Relaxed structures from a DFT study of H2 adsorbed on Ir(111) precovered with 1.2 (MeCp) per nm²

They can include metastable forms and reference structures, such as a clean host or a free molecule. Learned potentials proposed many of the starting structures, and made any amorphous part.

A slab (C12H16Ir150), relaxed in rev-vdW-DF2 with the first 100 atoms held:
178
Lattice="13.643 0 0 -6.8215 11.8152 0 0 0 27.5" pbc="T T F"
Ir 1.364 0.788 6
Ir 4.093 0.788 6
Ir 6.821 0.788 6
Ir 9.55 0.788 6
Ir 12.279 0.788 6
Ir 0 3.151 6
Ir 2.729 3.151 6
Ir 5.457 3.151 6
Ir 8.186 3.151 6
Ir 10.914 3.151 6
Ir -1.364 5.514 6
Ir 1.364 5.514 6
Ir 4.093 5.514 6
Ir 6.822 5.514 6
Ir 9.55 5.514 6
Ir -2.729 7.877 6
Ir 0 7.877 6
Ir 2.729 7.877 6
Ir 5.457 7.877 6
Ir 8.186 7.877 6
Ir -4.093 10.24 6
Ir -1.364 10.24 6
Ir 1.364 10.24 6
Ir 4.093 10.24 6
Ir 6.822 10.24 6
Ir 0 0 8.228
Ir 2.729 0 8.228
Ir 5.457 0 8.228
Ir 8.186 0 8.228
Ir 10.914 0 8.228
Ir -1.364 2.363 8.228
Ir 1.364 2.363 8.228
Ir 4.093 2.363 8.228
Ir 6.822 2.363 8.228
Ir 9.55 2.363 8.228
Ir -2.729 4.726 8.228
Ir 0 4.726 8.228
Ir 2.729 4.726 8.228
Ir 5.457 4.726 8.228
Ir 8.186 4.726 8.228
Ir -4.093 7.089 8.228
Ir -1.364 7.089 8.228
Ir 1.364 7.089 8.228
Ir 4.093 7.089 8.228
Ir 6.821 7.089 8.228
Ir -5.457 9.452 8.228
Ir -2.729 9.452 8.228
Ir 0 9.452 8.228
Ir 2.729 9.452 8.228
Ir 5.457 9.452 8.228
Ir 0 1.575 10.456
Ir 2.729 1.575 10.456
Ir 5.457 1.575 10.456
Ir 8.186 1.575 10.456
Ir 10.914 1.575 10.456
Ir -1.364 3.938 10.456
Ir 1.364 3.938 10.456
Ir 4.093 3.938 10.456
Ir 6.822 3.938 10.456
Ir 9.55 3.938 10.456
Ir -2.729 6.301 10.456
Ir 0 6.301 10.456
Ir 2.729 6.301 10.456
Ir 5.457 6.301 10.456
Ir 8.186 6.301 10.456
Ir -4.093 8.665 10.456
Ir -1.364 8.665 10.456
Ir 1.364 8.665 10.456
Ir 4.093 8.665 10.456
Ir 6.821 8.665 10.456
Ir -5.457 11.027 10.456
Ir -2.729 11.027 10.456
Ir 0 11.027 10.456
Ir 2.729 11.027 10.456
Ir 5.457 11.027 10.456
Ir 1.364 0.788 12.684
Ir 4.093 0.788 12.684
Ir 6.821 0.788 12.684
Ir 9.55 0.788 12.684
Ir 12.279 0.788 12.684
Ir 0 3.151 12.684
Ir 2.729 3.151 12.684
Ir 5.457 3.151 12.684
Ir 8.186 3.151 12.684
Ir 10.914 3.151 12.684
Ir -1.364 5.514 12.684
Ir 1.364 5.514 12.684
Ir 4.093 5.514 12.684
Ir 6.822 5.514 12.684
Ir 9.55 5.514 12.684
Ir -2.729 7.877 12.684
Ir 0 7.877 12.684
Ir 2.729 7.877 12.684
Ir 5.457 7.877 12.684
Ir 8.186 7.877 12.684
Ir -4.093 10.24 12.684
Ir -1.364 10.24 12.684
Ir 1.364 10.24 12.684
Ir 4.093 10.24 12.684
Ir 6.822 10.24 12.684
Ir -1.363 2.364 14.89
Ir 1.368 2.361 14.897
Ir 4.093 2.362 14.899
Ir 6.819 2.362 14.895
Ir 9.549 2.362 14.893
Ir -2.729 4.734 14.899
Ir 0.004 4.731 14.892
Ir 2.728 4.743 14.918
Ir 5.453 4.739 14.908
Ir 8.184 4.731 14.894
Ir -4.096 7.109 14.918
Ir -1.364 7.102 14.91
Ir 1.38 7.085 14.913
Ir 4.091 7.091 14.918
Ir 6.816 7.091 14.907
Ir -5.446 9.444 14.915
Ir -0.007 9.447 14.912
Ir 2.742 9.441 14.912
Ir 5.444 9.445 14.919
Ir -2.733 9.453 14.917
Ir -6.816 11.809 14.901
Ir -4.079 11.804 14.908
Ir -1.38 11.807 14.913
Ir 1.36 11.809 14.9
Ir 4.093 11.808 14.889
Ir -0.009 1.581 17.083
Ir 2.722 1.594 17.073
Ir 5.463 1.599 17.082
Ir 8.192 1.582 17.084
Ir 10.914 1.58 17.078
Ir -1.369 3.933 17.079
Ir 1.34 3.92 17.083
Ir 4.093 3.9 17.062
Ir 6.833 3.928 17.079
Ir 9.549 3.929 17.078
Ir -2.727 6.258 17.067
Ir -0.015 6.279 17.069
Ir 8.181 6.277 17.076
Ir 1.344 8.683 17.051
Ir 6.831 8.675 17.057
Ir -5.491 11.056 17.053
Ir 0.034 11.052 17.062
Ir 2.729 11.059 17.073
Ir 5.454 11.06 17.08
Ir 5.484 6.286 17.153
Ir -1.339 8.649 17.161
Ir 2.709 6.276 17.267
Ir -4.113 8.643 17.266
Ir 4.099 8.695 17.271
Ir -2.72 11.057 17.261
C 5.006 6.575 19.214
C -1.843 8.941 19.217
C 3.619 6 19.259
C 2.642 7.053 19.311
C 4.782 8.061 19.261
C -3.238 8.38 19.26
C 3.373 8.352 19.311
C -4.2 9.447 19.307
C -2.05 10.429 19.259
C -3.454 10.736 19.305
H 3.446 5 19.663
H -3.419 7.384 19.671
H 5.544 8.725 19.676
H -1.277 11.085 19.666
H -3.873 11.643 19.742
H 1.657 6.947 19.763
H 2.949 9.252 19.756
H -5.193 9.364 19.751
H 6.123 4.92 20.061
H 7.003 6.462 20.051
H -0.747 7.282 20.077
H 0.134 8.836 20.089
C 6.012 6.006 20.196
C -0.855 8.369 20.214
H 0.77 4.371 20.266
H 0.935 4.516 20.988
H 5.684 6.2 21.235
H -1.199 8.557 21.248

A slab (C12H16Ir150), relaxed in rev-vdW-DF2 with the first 100 atoms held:
178
Lattice="13.643 0 0 -6.8215 11.8152 0 0 0 27.5" pbc="T T F"
Ir 1.364 0.788 6
Ir 4.093 0.788 6
Ir 6.821 0.788 6
Ir 9.55 0.788 6
Ir 12.279 0.788 6
Ir 0 3.151 6
Ir 2.729 3.151 6
Ir 5.457 3.151 6
Ir 8.186 3.151 6
Ir 10.914 3.151 6
Ir -1.364 5.514 6
Ir 1.364 5.514 6
Ir 4.093 5.514 6
Ir 6.822 5.514 6
Ir 9.55 5.514 6
Ir -2.729 7.877 6
Ir 0 7.877 6
Ir 2.729 7.877 6
Ir 5.457 7.877 6
Ir 8.186 7.877 6
Ir -4.093 10.24 6
Ir -1.364 10.24 6
Ir 1.364 10.24 6
Ir 4.093 10.24 6
Ir 6.822 10.24 6
Ir 0 0 8.228
Ir 2.729 0 8.228
Ir 5.457 0 8.228
Ir 8.186 0 8.228
Ir 10.914 0 8.228
Ir -1.364 2.363 8.228
Ir 1.364 2.363 8.228
Ir 4.093 2.363 8.228
Ir 6.822 2.363 8.228
Ir 9.55 2.363 8.228
Ir -2.729 4.726 8.228
Ir 0 4.726 8.228
Ir 2.729 4.726 8.228
Ir 5.457 4.726 8.228
Ir 8.186 4.726 8.228
Ir -4.093 7.089 8.228
Ir -1.364 7.089 8.228
Ir 1.364 7.089 8.228
Ir 4.093 7.089 8.228
Ir 6.821 7.089 8.228
Ir -5.457 9.452 8.228
Ir -2.729 9.452 8.228
Ir 0 9.452 8.228
Ir 2.729 9.452 8.228
Ir 5.457 9.452 8.228
Ir 0 1.575 10.456
Ir 2.729 1.575 10.456
Ir 5.457 1.575 10.456
Ir 8.186 1.575 10.456
Ir 10.914 1.575 10.456
Ir -1.364 3.938 10.456
Ir 1.364 3.938 10.456
Ir 4.093 3.938 10.456
Ir 6.822 3.938 10.456
Ir 9.55 3.938 10.456
Ir -2.729 6.301 10.456
Ir 0 6.301 10.456
Ir 2.729 6.301 10.456
Ir 5.457 6.301 10.456
Ir 8.186 6.301 10.456
Ir -4.093 8.665 10.456
Ir -1.364 8.665 10.456
Ir 1.364 8.665 10.456
Ir 4.093 8.665 10.456
Ir 6.821 8.665 10.456
Ir -5.457 11.027 10.456
Ir -2.729 11.027 10.456
Ir 0 11.027 10.456
Ir 2.729 11.027 10.456
Ir 5.457 11.027 10.456
Ir 1.364 0.788 12.684
Ir 4.093 0.788 12.684
Ir 6.821 0.788 12.684
Ir 9.55 0.788 12.684
Ir 12.279 0.788 12.684
Ir 0 3.151 12.684
Ir 2.729 3.151 12.684
Ir 5.457 3.151 12.684
Ir 8.186 3.151 12.684
Ir 10.914 3.151 12.684
Ir -1.364 5.514 12.684
Ir 1.364 5.514 12.684
Ir 4.093 5.514 12.684
Ir 6.822 5.514 12.684
Ir 9.55 5.514 12.684
Ir -2.729 7.877 12.684
Ir 0 7.877 12.684
Ir 2.729 7.877 12.684
Ir 5.457 7.877 12.684
Ir 8.186 7.877 12.684
Ir -4.093 10.24 12.684
Ir -1.364 10.24 12.684
Ir 1.364 10.24 12.684
Ir 4.093 10.24 12.684
Ir 6.822 10.24 12.684
Ir 5.451 0.002 14.937
Ir 8.182 0.017 14.921
Ir 10.91 0.001 14.889
Ir 1.373 2.358 14.897
Ir 4.107 2.353 14.907
Ir 6.824 2.364 14.92
Ir 9.527 2.353 14.913
Ir 12.276 2.364 14.891
Ir 0.001 4.728 14.888
Ir 2.736 4.722 14.899
Ir 5.476 4.718 14.921
Ir 8.175 4.714 14.91
Ir 10.908 4.729 14.903
Ir -4.093 7.103 14.918
Ir -1.367 7.104 14.905
Ir 1.363 7.091 14.891
Ir 4.095 7.087 14.898
Ir 6.831 7.084 14.891
Ir -5.438 9.445 14.913
Ir -2.729 9.455 14.919
Ir -0.014 9.456 14.911
Ir 2.724 9.455 14.895
Ir 5.462 9.451 14.895
Ir -6.813 11.812 14.901
Ir -4.07 11.803 14.914
Ir -0.006 1.581 17.081
Ir 2.711 1.597 17.071
Ir 5.439 1.59 17.14
Ir 10.942 1.563 17.066
Ir -1.357 3.936 17.076
Ir 1.359 3.94 17.083
Ir 4.055 3.961 17.059
Ir 9.587 3.954 17.053
Ir -2.719 6.262 17.061
Ir 0.013 6.288 17.073
Ir 2.723 6.306 17.079
Ir 5.449 6.327 17.078
Ir 8.165 6.312 17.076
Ir 1.38 8.65 17.074
Ir 4.091 8.667 17.088
Ir 6.795 8.658 17.072
Ir 0.041 11.004 17.053
Ir 2.749 11.015 17.077
Ir 5.456 11.028 17.078
Ir -5.494 11.051 17.052
Ir -1.337 8.64 17.16
Ir 8.22 1.562 17.302
Ir 6.816 3.973 17.276
Ir -4.121 8.637 17.266
Ir -2.735 11.037 17.268
C 5.926 1.873 19.192
C -1.848 8.911 19.218
C 7.305 1.3 19.286
C 6.126 3.353 19.275
C 7.531 3.645 19.324
C -3.241 8.347 19.261
C -4.21 9.408 19.311
C -2.064 10.397 19.26
C -3.469 10.7 19.31
C 8.285 2.352 19.371
H 7.492 0.308 19.705
H 5.351 4.013 19.669
H -3.419 7.347 19.662
H -5.205 9.318 19.748
H -1.295 11.043 19.685
H 5.145 1.445 19.831
H 7.951 4.551 19.765
H -3.893 11.602 19.754
H 10.296 3 19.87
H 10.016 1.252 20.059
H -0.74 7.252 20.068
H 0.144 8.791 20.068
C 9.556 2.244 20.171
H 2.642 2.429 20.222
C -0.849 8.338 20.204
H 2.801 2.318 20.951
H 9.32 2.401 21.24
H -1.184 8.529 21.242

A slab (C12H16Ir150), relaxed in rev-vdW-DF2 with the first 100 atoms held:
178
Lattice="13.643 0 0 -6.8215 11.8152 0 0 0 27.5" pbc="T T F"
Ir 1.364 0.788 6
Ir 4.093 0.788 6
Ir 6.821 0.788 6
Ir 9.55 0.788 6
Ir 12.279 0.788 6
Ir 0 3.151 6
Ir 2.729 3.151 6
Ir 5.457 3.151 6
Ir 8.186 3.151 6
Ir 10.914 3.151 6
Ir -1.364 5.514 6
Ir 1.364 5.514 6
Ir 4.093 5.514 6
Ir 6.822 5.514 6
Ir 9.55 5.514 6
Ir -2.729 7.877 6
Ir 0 7.877 6
Ir 2.729 7.877 6
Ir 5.457 7.877 6
Ir 8.186 7.877 6
Ir -4.093 10.24 6
Ir -1.364 10.24 6
Ir 1.364 10.24 6
Ir 4.093 10.24 6
Ir 6.822 10.24 6
Ir 0 0 8.228
Ir 2.729 0 8.228
Ir 5.457 0 8.228
Ir 8.186 0 8.228
Ir 10.914 0 8.228
Ir -1.364 2.363 8.228
Ir 1.364 2.363 8.228
Ir 4.093 2.363 8.228
Ir 6.822 2.363 8.228
Ir 9.55 2.363 8.228
Ir -2.729 4.726 8.228
Ir 0 4.726 8.228
Ir 2.729 4.726 8.228
Ir 5.457 4.726 8.228
Ir 8.186 4.726 8.228
Ir -4.093 7.089 8.228
Ir -1.364 7.089 8.228
Ir 1.364 7.089 8.228
Ir 4.093 7.089 8.228
Ir 6.821 7.089 8.228
Ir -5.457 9.452 8.228
Ir -2.729 9.452 8.228
Ir 0 9.452 8.228
Ir 2.729 9.452 8.228
Ir 5.457 9.452 8.228
Ir 0 1.575 10.456
Ir 2.729 1.575 10.456
Ir 5.457 1.575 10.456
Ir 8.186 1.575 10.456
Ir 10.914 1.575 10.456
Ir -1.364 3.938 10.456
Ir 1.364 3.938 10.456
Ir 4.093 3.938 10.456
Ir 6.822 3.938 10.456
Ir 9.55 3.938 10.456
Ir -2.729 6.301 10.456
Ir 0 6.301 10.456
Ir 2.729 6.301 10.456
Ir 5.457 6.301 10.456
Ir 8.186 6.301 10.456
Ir -4.093 8.665 10.456
Ir -1.364 8.665 10.456
Ir 1.364 8.665 10.456
Ir 4.093 8.665 10.456
Ir 6.821 8.665 10.456
Ir -5.457 11.027 10.456
Ir -2.729 11.027 10.456
Ir 0 11.027 10.456
Ir 2.729 11.027 10.456
Ir 5.457 11.027 10.456
Ir 1.364 0.788 12.684
Ir 4.093 0.788 12.684
Ir 6.821 0.788 12.684
Ir 9.55 0.788 12.684
Ir 12.279 0.788 12.684
Ir 0 3.151 12.684
Ir 2.729 3.151 12.684
Ir 5.457 3.151 12.684
Ir 8.186 3.151 12.684
Ir 10.914 3.151 12.684
Ir -1.364 5.514 12.684
Ir 1.364 5.514 12.684
Ir 4.093 5.514 12.684
Ir 6.822 5.514 12.684
Ir 9.55 5.514 12.684
Ir -2.729 7.877 12.684
Ir 0 7.877 12.684
Ir 2.729 7.877 12.684
Ir 5.457 7.877 12.684
Ir 8.186 7.877 12.684
Ir -4.093 10.24 12.684
Ir -1.364 10.24 12.684
Ir 1.364 10.24 12.684
Ir 4.093 10.24 12.684
Ir 6.822 10.24 12.684
Ir -0.002 0.002 14.917
Ir 2.723 0.002 14.907
Ir 5.454 0.02 14.918
Ir 8.186 0.013 14.91
Ir -1.351 2.352 14.912
Ir 1.351 2.356 14.919
Ir 4.104 2.355 14.915
Ir 6.817 2.364 14.917
Ir 9.543 2.358 14.912
Ir 0 4.719 14.889
Ir 2.734 4.72 14.901
Ir 5.471 4.714 14.908
Ir 8.17 4.718 14.913
Ir 10.91 4.72 14.9
Ir -1.365 7.088 14.893
Ir 1.365 7.09 14.89
Ir 4.097 7.088 14.898
Ir 6.822 7.088 14.899
Ir 9.547 7.088 14.895
Ir -5.462 9.465 14.908
Ir -2.731 9.457 14.894
Ir 0 9.46 14.899
Ir 2.733 9.458 14.892
Ir 5.456 9.469 14.919
Ir 4.108 11.811 14.913
Ir 2.738 1.586 17.057
Ir 10.894 1.594 17.051
Ir -1.364 3.97 17.073
Ir 1.361 3.971 17.08
Ir 4.059 3.967 17.053
Ir 9.584 3.963 17.062
Ir -2.723 6.308 17.084
Ir 0 6.306 17.078
Ir 2.72 6.307 17.083
Ir 5.45 6.321 17.073
Ir 8.192 6.325 17.082
Ir 4.069 8.646 17.083
Ir 6.822 8.626 17.062
Ir -4.082 8.655 17.079
Ir -1.365 8.655 17.078
Ir 1.36 8.659 17.079
Ir -2.733 11.004 17.076
Ir 0.002 10.984 17.066
Ir 2.714 11.005 17.07
Ir 8.211 1.56 17.161
Ir -5.43 11.012 17.153
Ir 0.006 1.606 17.272
Ir 5.437 1.554 17.266
Ir 6.83 3.968 17.261
Ir 5.438 11.002 17.266
C 7.707 1.853 19.217
C -5.908 11.3 19.214
C 0.688 0.971 19.262
C -0.721 1.261 19.311
C 6.312 1.291 19.261
C 5.349 2.358 19.307
C 7.499 3.342 19.259
C 6.095 3.647 19.305
C 6.348 10.724 19.258
C 5.371 11.777 19.311
H 6.131 0.296 19.674
H 1.45 1.635 19.677
H 8.271 3.998 19.666
H 5.675 4.554 19.741
H 6.177 9.723 19.66
H -1.146 2.161 19.757
H 4.357 2.274 19.75
H 4.384 11.671 19.761
H -3.91 11.191 20.049
H 8.801 0.194 20.079
H 9.683 1.748 20.09
H -4.785 9.647 20.058
C 8.694 1.282 20.215
C -4.9 10.732 20.194
H -1.319 9.666 20.36
H -1.326 9.852 21.09
H 8.349 1.471 21.249
H -5.227 10.924 21.233

A slab (C12H16Ir150), relaxed in rev-vdW-DF2 with the first 100 atoms held:
178
Lattice="13.643 0 0 -6.8215 11.8152 0 0 0 27.5" pbc="T T F"
Ir 1.364 0.788 6
Ir 4.093 0.788 6
Ir 6.821 0.788 6
Ir 9.55 0.788 6
Ir 12.279 0.788 6
Ir 0 3.151 6
Ir 2.729 3.151 6
Ir 5.457 3.151 6
Ir 8.186 3.151 6
Ir 10.914 3.151 6
Ir -1.364 5.514 6
Ir 1.364 5.514 6
Ir 4.093 5.514 6
Ir 6.822 5.514 6
Ir 9.55 5.514 6
Ir -2.729 7.877 6
Ir 0 7.877 6
Ir 2.729 7.877 6
Ir 5.457 7.877 6
Ir 8.186 7.877 6
Ir -4.093 10.24 6
Ir -1.364 10.24 6
Ir 1.364 10.24 6
Ir 4.093 10.24 6
Ir 6.822 10.24 6
Ir 0 0 8.228
Ir 2.729 0 8.228
Ir 5.457 0 8.228
Ir 8.186 0 8.228
Ir 10.914 0 8.228
Ir -1.364 2.363 8.228
Ir 1.364 2.363 8.228
Ir 4.093 2.363 8.228
Ir 6.822 2.363 8.228
Ir 9.55 2.363 8.228
Ir -2.729 4.726 8.228
Ir 0 4.726 8.228
Ir 2.729 4.726 8.228
Ir 5.457 4.726 8.228
Ir 8.186 4.726 8.228
Ir -4.093 7.089 8.228
Ir -1.364 7.089 8.228
Ir 1.364 7.089 8.228
Ir 4.093 7.089 8.228
Ir 6.821 7.089 8.228
Ir -5.457 9.452 8.228
Ir -2.729 9.452 8.228
Ir 0 9.452 8.228
Ir 2.729 9.452 8.228
Ir 5.457 9.452 8.228
Ir 0 1.575 10.456
Ir 2.729 1.575 10.456
Ir 5.457 1.575 10.456
Ir 8.186 1.575 10.456
Ir 10.914 1.575 10.456
Ir -1.364 3.938 10.456
Ir 1.364 3.938 10.456
Ir 4.093 3.938 10.456
Ir 6.822 3.938 10.456
Ir 9.55 3.938 10.456
Ir -2.729 6.301 10.456
Ir 0 6.301 10.456
Ir 2.729 6.301 10.456
Ir 5.457 6.301 10.456
Ir 8.186 6.301 10.456
Ir -4.093 8.665 10.456
Ir -1.364 8.665 10.456
Ir 1.364 8.665 10.456
Ir 4.093 8.665 10.456
Ir 6.821 8.665 10.456
Ir -5.457 11.027 10.456
Ir -2.729 11.027 10.456
Ir 0 11.027 10.456
Ir 2.729 11.027 10.456
Ir 5.457 11.027 10.456
Ir 1.364 0.788 12.684
Ir 4.093 0.788 12.684
Ir 6.821 0.788 12.684
Ir 9.55 0.788 12.684
Ir 12.279 0.788 12.684
Ir 0 3.151 12.684
Ir 2.729 3.151 12.684
Ir 5.457 3.151 12.684
Ir 8.186 3.151 12.684
Ir 10.914 3.151 12.684
Ir -1.364 5.514 12.684
Ir 1.364 5.514 12.684
Ir 4.093 5.514 12.684
Ir 6.822 5.514 12.684
Ir 9.55 5.514 12.684
Ir -2.729 7.877 12.684
Ir 0 7.877 12.684
Ir 2.729 7.877 12.684
Ir 5.457 7.877 12.684
Ir 8.186 7.877 12.684
Ir -4.093 10.24 12.684
Ir -1.364 10.24 12.684
Ir 1.364 10.24 12.684
Ir 4.093 10.24 12.684
Ir 6.822 10.24 12.684
Ir -1.363 2.364 14.89
Ir 1.368 2.362 14.897
Ir 4.093 2.362 14.899
Ir 6.819 2.362 14.895
Ir 9.549 2.362 14.893
Ir -2.729 4.734 14.899
Ir 0.004 4.731 14.892
Ir 2.728 4.743 14.918
Ir 5.453 4.739 14.908
Ir 8.184 4.731 14.894
Ir -4.096 7.109 14.918
Ir -1.365 7.102 14.91
Ir 1.38 7.085 14.912
Ir 4.091 7.091 14.918
Ir 6.816 7.091 14.907
Ir -5.446 9.444 14.915
Ir -0.008 9.447 14.912
Ir 2.742 9.441 14.912
Ir 5.444 9.445 14.919
Ir -2.733 9.453 14.917
Ir -6.816 11.809 14.901
Ir -4.079 11.804 14.908
Ir -1.38 11.807 14.913
Ir 1.36 11.809 14.9
Ir 4.093 11.808 14.889
Ir -0.009 1.581 17.083
Ir 2.721 1.594 17.073
Ir 5.463 1.599 17.082
Ir 8.192 1.582 17.084
Ir 10.914 1.58 17.078
Ir -1.369 3.933 17.079
Ir 1.34 3.92 17.083
Ir 4.093 3.9 17.062
Ir 6.833 3.928 17.079
Ir 9.549 3.929 17.078
Ir -2.727 6.258 17.067
Ir -0.015 6.279 17.069
Ir 8.181 6.277 17.076
Ir 1.344 8.683 17.051
Ir 6.831 8.675 17.057
Ir -5.491 11.056 17.053
Ir 0.034 11.052 17.062
Ir 2.729 11.059 17.073
Ir 5.454 11.06 17.08
Ir 5.484 6.286 17.153
Ir -1.339 8.649 17.161
Ir 2.709 6.276 17.267
Ir -4.114 8.643 17.266
Ir 4.099 8.695 17.271
Ir -2.72 11.058 17.261
C 5.005 6.574 19.214
C -1.844 8.941 19.217
C 3.617 6.001 19.259
C 2.642 7.055 19.311
C 4.782 8.061 19.261
C -3.239 8.38 19.26
C 3.375 8.353 19.311
C -4.201 9.448 19.307
C -2.051 10.43 19.259
C -3.454 10.736 19.305
H 3.442 5.001 19.664
H -3.42 7.384 19.672
H 5.545 8.724 19.675
H -1.278 11.085 19.666
H -3.873 11.643 19.742
H 1.656 6.95 19.762
H 2.951 9.254 19.756
H -5.194 9.364 19.75
H 6.121 4.918 20.061
H 7.002 6.459 20.052
H -0.748 7.282 20.078
H 0.133 8.836 20.09
C 6.01 6.004 20.196
C -0.856 8.369 20.214
H 0.709 4.428 20.274
H 0.873 4.576 20.995
H 5.682 6.197 21.235
H -1.201 8.558 21.248

A slab (C12H16Ir150), relaxed in rev-vdW-DF2 with the first 100 atoms held:
178
Lattice="13.643 0 0 -6.8215 11.8152 0 0 0 27.5" pbc="T T F"
Ir 1.364 0.788 6
Ir 4.093 0.788 6
Ir 6.821 0.788 6
Ir 9.55 0.788 6
Ir 12.279 0.788 6
Ir 0 3.151 6
Ir 2.729 3.151 6
Ir 5.457 3.151 6
Ir 8.186 3.151 6
Ir 10.914 3.151 6
Ir -1.364 5.514 6
Ir 1.364 5.514 6
Ir 4.093 5.514 6
Ir 6.822 5.514 6
Ir 9.55 5.514 6
Ir -2.729 7.877 6
Ir 0 7.877 6
Ir 2.729 7.877 6
Ir 5.457 7.877 6
Ir 8.186 7.877 6
Ir -4.093 10.24 6
Ir -1.364 10.24 6
Ir 1.364 10.24 6
Ir 4.093 10.24 6
Ir 6.822 10.24 6
Ir 0 0 8.228
Ir 2.729 0 8.228
Ir 5.457 0 8.228
Ir 8.186 0 8.228
Ir 10.914 0 8.228
Ir -1.364 2.363 8.228
Ir 1.364 2.363 8.228
Ir 4.093 2.363 8.228
Ir 6.822 2.363 8.228
Ir 9.55 2.363 8.228
Ir -2.729 4.726 8.228
Ir 0 4.726 8.228
Ir 2.729 4.726 8.228
Ir 5.457 4.726 8.228
Ir 8.186 4.726 8.228
Ir -4.093 7.089 8.228
Ir -1.364 7.089 8.228
Ir 1.364 7.089 8.228
Ir 4.093 7.089 8.228
Ir 6.821 7.089 8.228
Ir -5.457 9.452 8.228
Ir -2.729 9.452 8.228
Ir 0 9.452 8.228
Ir 2.729 9.452 8.228
Ir 5.457 9.452 8.228
Ir 0 1.575 10.456
Ir 2.729 1.575 10.456
Ir 5.457 1.575 10.456
Ir 8.186 1.575 10.456
Ir 10.914 1.575 10.456
Ir -1.364 3.938 10.456
Ir 1.364 3.938 10.456
Ir 4.093 3.938 10.456
Ir 6.822 3.938 10.456
Ir 9.55 3.938 10.456
Ir -2.729 6.301 10.456
Ir 0 6.301 10.456
Ir 2.729 6.301 10.456
Ir 5.457 6.301 10.456
Ir 8.186 6.301 10.456
Ir -4.093 8.665 10.456
Ir -1.364 8.665 10.456
Ir 1.364 8.665 10.456
Ir 4.093 8.665 10.456
Ir 6.821 8.665 10.456
Ir -5.457 11.027 10.456
Ir -2.729 11.027 10.456
Ir 0 11.027 10.456
Ir 2.729 11.027 10.456
Ir 5.457 11.027 10.456
Ir 1.364 0.788 12.684
Ir 4.093 0.788 12.684
Ir 6.821 0.788 12.684
Ir 9.55 0.788 12.684
Ir 12.279 0.788 12.684
Ir 0 3.151 12.684
Ir 2.729 3.151 12.684
Ir 5.457 3.151 12.684
Ir 8.186 3.151 12.684
Ir 10.914 3.151 12.684
Ir -1.364 5.514 12.684
Ir 1.364 5.514 12.684
Ir 4.093 5.514 12.684
Ir 6.822 5.514 12.684
Ir 9.55 5.514 12.684
Ir -2.729 7.877 12.684
Ir 0 7.877 12.684
Ir 2.729 7.877 12.684
Ir 5.457 7.877 12.684
Ir 8.186 7.877 12.684
Ir -4.093 10.24 12.684
Ir -1.364 10.24 12.684
Ir 1.364 10.24 12.684
Ir 4.093 10.24 12.684
Ir 6.822 10.24 12.684
Ir -1.363 2.364 14.89
Ir 1.368 2.361 14.898
Ir 4.093 2.362 14.899
Ir 6.818 2.362 14.894
Ir 9.549 2.362 14.893
Ir -2.729 4.734 14.899
Ir 0.004 4.731 14.892
Ir 2.728 4.743 14.919
Ir 5.453 4.739 14.908
Ir 8.184 4.731 14.894
Ir -4.096 7.109 14.918
Ir -1.364 7.102 14.911
Ir 1.379 7.085 14.913
Ir 4.091 7.091 14.918
Ir 6.816 7.091 14.907
Ir -5.446 9.444 14.915
Ir -0.008 9.447 14.912
Ir 2.742 9.441 14.911
Ir 5.444 9.445 14.919
Ir -2.732 9.453 14.917
Ir -6.816 11.809 14.901
Ir -4.079 11.803 14.908
Ir -1.38 11.807 14.913
Ir 1.36 11.809 14.9
Ir 4.093 11.808 14.889
Ir -0.009 1.581 17.083
Ir 2.722 1.594 17.073
Ir 5.464 1.599 17.082
Ir 8.192 1.582 17.083
Ir 10.914 1.58 17.078
Ir -1.369 3.933 17.079
Ir 1.34 3.92 17.083
Ir 4.093 3.9 17.062
Ir 6.833 3.928 17.079
Ir 9.549 3.929 17.078
Ir -2.727 6.258 17.067
Ir -0.015 6.279 17.07
Ir 8.181 6.277 17.076
Ir 1.344 8.684 17.05
Ir 6.831 8.675 17.057
Ir -5.491 11.056 17.053
Ir 0.034 11.052 17.062
Ir 2.729 11.058 17.073
Ir 5.454 11.06 17.08
Ir 5.484 6.286 17.153
Ir -1.339 8.649 17.161
Ir 2.709 6.276 17.266
Ir -4.114 8.643 17.265
Ir 4.098 8.696 17.272
Ir -2.719 11.057 17.261
C 5.005 6.573 19.214
C -1.845 8.938 19.217
C 3.617 5.999 19.258
C 2.641 7.052 19.311
C 4.781 8.059 19.262
C -3.241 8.38 19.26
C 3.373 8.351 19.312
C -4.201 9.449 19.306
C -2.049 10.427 19.261
C -3.452 10.736 19.306
H 3.445 4.998 19.661
H -3.426 7.385 19.671
H 5.544 8.722 19.676
H -5.194 9.368 19.749
H -1.275 11.081 19.668
H -3.869 11.644 19.743
H 1.655 6.948 19.761
H 2.95 9.251 19.759
H 7.003 6.457 20.049
H 6.121 4.916 20.059
H -0.751 7.275 20.072
H 0.129 8.83 20.094
C 6.011 6.002 20.194
C -0.859 8.361 20.214
H 1.531 11.465 20.299
H 1.497 11.3 21.035
H 5.685 6.196 21.233
H -1.207 8.544 21.248
